Relaxed crystal structures

ZnAlAsTe (Pmn21), relaxed in r2SCAN:
{"group": "Pmn2_1", "cell": {"a": 4.126, "b": 7.258, "c": 6.815}, "sites": [["Al", "2a", 0, 0.0654, 0], ["As", "2a", 0, 0.0741, 0.3634], ["Zn", "2a", 0, 0.3904, 0.4785], ["Te", "2a", 0, 0.4108, 0.866]]}

MgZnAl2As2Te2 (Pmc21), relaxed in r2SCAN:
{"group": "Pmc2_1", "cell": {"a": 4.158, "b": 14.922, "c": 6.852}, "sites": [["Al", "2a", 0, 0.0754, -0.0153], ["As", "2a", 0, 0.0802, 0.3569], ["Al", "2b", 0.5, 0.1458, 0.5], ["As", "2b", 0.5, 0.1479, 0.8602], ["Mg", "2b", 0.5, 0.314, 0.9691], ["Te", "2b", 0.5, 0.3163, 0.376], ["Zn", "2a", 0, 0.4086, 0.4959], ["Te", "2a", 0, 0.4249, 0.8705]]}

MgZnAl2As2Te2 (P-421m), relaxed in r2SCAN:
{"group": "P-42_1m", "cell": {"a": 5.98, "c": 11.942}, "sites": [["Zn", "2a", 0, 0, 0], ["Al", "2b", 0, 0, 0.5], ["Mg", "2c", 0, 0.5, 0.276], ["Al", "2c", 0, 0.5, 0.723], ["Te", "4e", 0.2596, 0.7596, 0.1306], ["As", "4e", 0.2399, 0.7399, 0.6122]]}

ZnAlAsTe (P-421m), relaxed in r2SCAN:
{"group": "P-42_1m", "cell": {"a": 5.877, "c": 11.857}, "sites": [["Zn", "2a", 0, 0, 0], ["Al", "2b", 0, 0, 0.5], ["Zn", "2c", 0, 0.5, 0.2794], ["Al", "2c", 0, 0.5, 0.7262], ["Te", "4e", 0.2493, 0.7493, 0.1341], ["As", "4e", 0.2476, 0.7476, 0.6156]]}

MgZnAl2As2Te2 (P-421m), relaxed in r2SCAN:
{"group": "P-42_1m", "cell": {"a": 5.921, "c": 12.185}, "sites": [["Mg", "2a", 0, 0, 0], ["Al", "2b", 0, 0, 0.5], ["Zn", "2c", 0, 0.5, 0.2882], ["Al", "2c", 0, 0.5, 0.719], ["Te", "4e", 0.2497, 0.7497, 0.1464], ["As", "4e", 0.247, 0.747, 0.6115]]}

BeZnAl2As2Te2 (P-421m), relaxed in r2SCAN:
{"group": "P-42_1m", "cell": {"a": 5.774, "c": 11.609}, "sites": [["Be", "2a", 0, 0, 0], ["Al", "2b", 0, 0, 0.5], ["Zn", "2c", 0, 0.5, 0.2691], ["Al", "2c", 0, 0.5, 0.7343], ["Te", "4e", 0.2496, 0.7496, 0.119], ["As", "4e", 0.2485, 0.7485, 0.6202]]}

Be2Zn3Al5As5Te5 (P-4), relaxed in r2SCAN:
{"group": "P-4", "cell": {"a": 12.96, "c": 11.645}, "sites": [["Zn", "1a", 0, 0, 0], ["Zn", "1c", 0.5, 0.5, 0], ["Be", "4h", 0.3982, 0.8033, 0.0005], ["Be", "4h", 0.8978, 0.303, 0.0005], ["Al", "1b", 0, 0, 0.5], ["Al", "1d", 0.5, 0.5, 0.5], ["Al", "4h", 0.4013, 0.7994, 0.5006], ["Al", "4h", 0.9012, 0.2993, 0.5002], ["Zn", "2g", 0, 0.5, 0.7304], ["Zn", "4h", 0.1016, 0.2013, 0.2712], ["Zn", "4h", 0.2984, 0.6005, 0.2717], ["Al", "2g", 0, 0.5, 0.2658], ["Al", "4h", 0.1008, 0.2014, 0.7325], ["Al", "4h", 0.2985, 0.601, 0.7328], ["Te", "4h", 0.0526, 0.8408, 0.1257], ["Te", "4h", 0.4464, 0.6589, 0.1257], ["Te", "4h", 0.849, 0.4523, 0.1194], ["Te", "4h", 0.2498, 0.25, 0.1187], ["Te", "4h", 0.6505, 0.0475, 0.1194], ["As", "4h", 0.0486, 0.8501, 0.6205], ["As", "4h", 0.4491, 0.6491, 0.6206], ["As", "4h", 0.8499, 0.4488, 0.6191], ["As", "4h", 0.2489, 0.2498, 0.6174], ["As", "4h", 0.6481, 0.0504, 0.6195]]}

ZnAl2As2Te (C2221), relaxed in r2SCAN:
{"group": "C222_1", "cell": {"a": 17.56, "b": 5.815, "c": 5.806}, "sites": [["Al", "4a", 0.2494, 0, 0], ["Zn", "4a", 0.5995, 0, 0], ["Al", "4a", 0.9051, 0, 0], ["Te", "4b", 0, 0.7461, 0.25], ["As", "8c", 0.171, 0.2483, 0.2539]]}

Be2Zn3Al5As5Te5 (P2221), relaxed in r2SCAN:
{"group": "P222_1", "cell": {"a": 28.976, "b": 5.805, "c": 5.803}, "sites": [["Al", "2a", 0.0477, 0, 0], ["Al", "2b", 0.9519, 0.5, 0], ["Al", "2b", 0.144, 0.5, 0], ["Al", "2a", 0.8567, 0, 0], ["Zn", "2a", 0.2363, 0, 0], ["Al", "2b", 0.7633, 0.5, 0], ["Be", "2b", 0.346, 0.5, 0], ["Zn", "2a", 0.6531, 0, 0], ["Be", "2a", 0.4486, 0, 0], ["Zn", "2b", 0.5508, 0.5, 0], ["As", "2c", 0, 0.2506, 0.25], ["As", "4e", 0.0958, 0.2494, 0.7516], ["As", "4e", 0.1916, 0.2484, 0.2518], ["Te", "4e", 0.2954, 0.2626, 0.76], ["Te", "4e", 0.3977, 0.2518, 0.2242], ["Te", "2d", 0.5, 0.7773, 0.25]]}
